Relaxed structures: P63/mmc C(0001) on R-3m NaErS2(0001)

14 cells of C(0001) on 6 of NaErS2(0001), with [5-4-10] along [1-100]; the film is strained by +4.3% and +4.3% in the plane and +0.4% along its normal. The learned potential PET-MAD placed the film on the substrate, for up to three pairs of terminations. DFT then relaxed up to 6 Å on each side of the interface, with the rest of the substrate held and the rest of the film rigid, and the same atoms of each slab alone.

The interface (C112Er18Na18S36), relaxed in r2SCAN+rVV10:
184
Lattice="-5.871 -3.3896 0 5.871 -10.1688 0 0 0 46.08" pbc="T T F"
Na 1.93 -10.184 6.827
Na -0.027 -6.795 6.827
Na -1.984 -3.405 6.827
S 0.001 -11.296 8.247
S -1.956 -7.907 8.247
S 1.95 -7.913 8.193
S -3.913 -4.517 8.247
S -0.007 -4.523 8.193
S -1.964 -1.134 8.193
Er 3.928 -9.033 9.727
Er 1.971 -5.643 9.727
Er 0.014 -2.253 9.727
Er 1.934 -12.44 9.777
Er -0.023 -9.05 9.777
Er -1.98 -5.661 9.777
S 1.974 -10.157 11.279
S 0.017 -6.767 11.279
S 3.894 -6.79 11.283
S -1.94 -3.377 11.279
S 1.937 -3.4 11.283
S -0.02 -0.01 11.283
Na 0 -11.299 13.062
Na -1.957 -7.909 13.062
Na 1.957 -7.909 13.062
Na -3.914 -4.52 13.062
Na 0 -4.519 13.062
Na -1.957 -1.13 13.062
S 0 -9.039 14.838
S 3.914 -9.039 14.838
S -1.957 -5.649 14.838
S 1.957 -5.649 14.838
S -3.914 -2.26 14.838
S 0 -2.26 14.838
Er 1.957 -10.169 16.335
Er 0 -6.779 16.335
Er 3.914 -6.779 16.335
Er -1.957 -3.39 16.335
Er 1.957 -3.39 16.335
Er 0 0 16.335
S 0 -11.299 17.832
S -1.957 -7.909 17.832
S 1.957 -7.909 17.832
S -3.914 -4.52 17.832
S 0 -4.519 17.832
S -1.957 -1.13 17.832
Na 0 -9.039 19.608
Na 3.914 -9.039 19.608
Na -1.957 -5.649 19.608
Na 1.957 -5.649 19.608
Na -3.914 -2.26 19.608
Na 0 -2.26 19.608
S -1.944 -10.161 21.401
S 1.942 -10.178 21.403
S -3.901 -6.771 21.401
S -0.016 -6.788 21.403
S -5.856 -3.382 21.401
S -1.971 -3.398 21.403
Er -0.02 -11.313 22.928
Er -1.981 -7.921 22.928
Er 1.975 -7.899 22.89
Er -3.933 -4.53 22.929
Er 0.018 -4.509 22.892
Er -1.938 -1.119 22.892
S -0.002 -9.04 24.412
S 3.912 -9.039 24.385
S 1.953 -5.652 24.388
S -1.956 -5.648 24.417
S -3.91 -2.259 24.42
S 0.002 -2.259 24.384
Na 1.969 -10.15 25.824
Na 0.01 -6.781 25.826
Na -1.922 -3.375 25.83
C 1.916 -12.393 28.484
C -0.876 -11.424 28.47
C 1.635 -10.941 28.488
C 0.237 -10.452 28.477
C 4.155 -10.451 28.481
C 2.757 -9.97 28.486
C 5.273 -9.489 28.471
C -0.037 -8.999 28.483
C -1.434 -8.516 28.48
C 2.48 -8.515 28.479
C 1.081 -8.032 28.482
C 3.597 -7.547 28.471
C -1.712 -7.064 28.481
C -3.109 -6.576 28.476
C 0.807 -6.576 28.483
C -0.595 -6.093 28.483
C 3.322 -6.094 28.476
C 1.927 -5.609 28.476
C -3.386 -5.125 28.478
C -4.784 -4.645 28.478
C -0.866 -4.638 28.481
C -2.268 -4.156 28.486
C 1.65 -4.157 28.476
C 0.253 -3.67 28.479
C -5.07 -3.193 28.479
C -2.553 -2.699 28.491
C -0.032 -2.219 28.483
C -1.429 -1.733 28.487
C 0.519 -11.87 31.881
C -0.878 -11.384 31.883
C 3.034 -11.383 31.886
C 1.636 -10.899 31.879
C 4.153 -10.414 31.886
C -1.157 -9.932 31.882
C 1.359 -9.445 31.879
C -0.04 -8.961 31.884
C 3.873 -8.96 31.88
C 2.477 -8.477 31.882
C -2.835 -7.994 31.884
C -0.32 -7.508 31.883
C -1.718 -7.026 31.886
C 2.196 -7.026 31.88
C 0.798 -6.54 31.881
C 3.316 -6.058 31.881
C -1.997 -5.574 31.888
C -3.396 -5.089 31.886
C 0.518 -5.087 31.884
C -0.881 -4.603 31.885
C 1.638 -4.12 31.889
C -3.673 -3.635 31.886
C -5.071 -3.153 31.886
C -1.159 -3.15 31.886
C -2.557 -2.666 31.889
C 1.357 -2.669 31.887
C -0.04 -2.184 31.885
C -0.319 -0.731 31.886
C 1.902 -12.387 35.264
C -0.894 -11.419 35.265
C 1.622 -10.934 35.265
C 0.224 -10.45 35.264
C 4.138 -10.45 35.265
C 2.74 -9.966 35.264
C 5.256 -9.482 35.264
C -0.055 -8.998 35.265
C -1.453 -8.513 35.264
C 2.461 -8.513 35.265
C 1.063 -8.029 35.264
C 3.579 -7.545 35.264
C -1.732 -7.061 35.265
C -3.131 -6.577 35.264
C 0.784 -6.576 35.265
C -0.615 -6.092 35.264
C 3.3 -6.092 35.265
C 1.902 -5.608 35.264
C -3.41 -5.124 35.265
C -4.808 -4.64 35.264
C -0.894 -4.639 35.265
C -2.292 -4.155 35.264
C 1.622 -4.155 35.265
C 0.224 -3.671 35.264
C -5.087 -3.187 35.265
C -2.571 -2.703 35.265
C -0.055 -2.218 35.265
C -1.453 -1.734 35.264
C 0.477 -11.906 38.931
C -0.921 -11.422 38.931
C 2.993 -11.422 38.931
C 1.595 -10.937 38.931
C 4.112 -10.453 38.931
C -1.2 -9.969 38.931
C 1.316 -9.485 38.931
C -0.082 -9.001 38.931
C 3.832 -9.001 38.931
C 2.434 -8.516 38.931
C -2.878 -8.032 38.931
C -0.361 -7.548 38.931
C -1.759 -7.064 38.931
C 2.155 -7.064 38.931
C 0.757 -6.579 38.931
C 3.273 -6.095 38.931
C -2.039 -5.611 38.931
C -3.437 -5.127 38.931
C 0.477 -5.127 38.931
C -0.921 -4.642 38.931
C 1.595 -4.158 38.931
C -3.716 -3.674 38.931
C -5.114 -3.19 38.931
C -1.2 -3.19 38.931
C -2.598 -2.706 38.931
C 1.316 -2.706 38.931
C -0.082 -2.221 38.931
C -0.361 -0.769 38.931
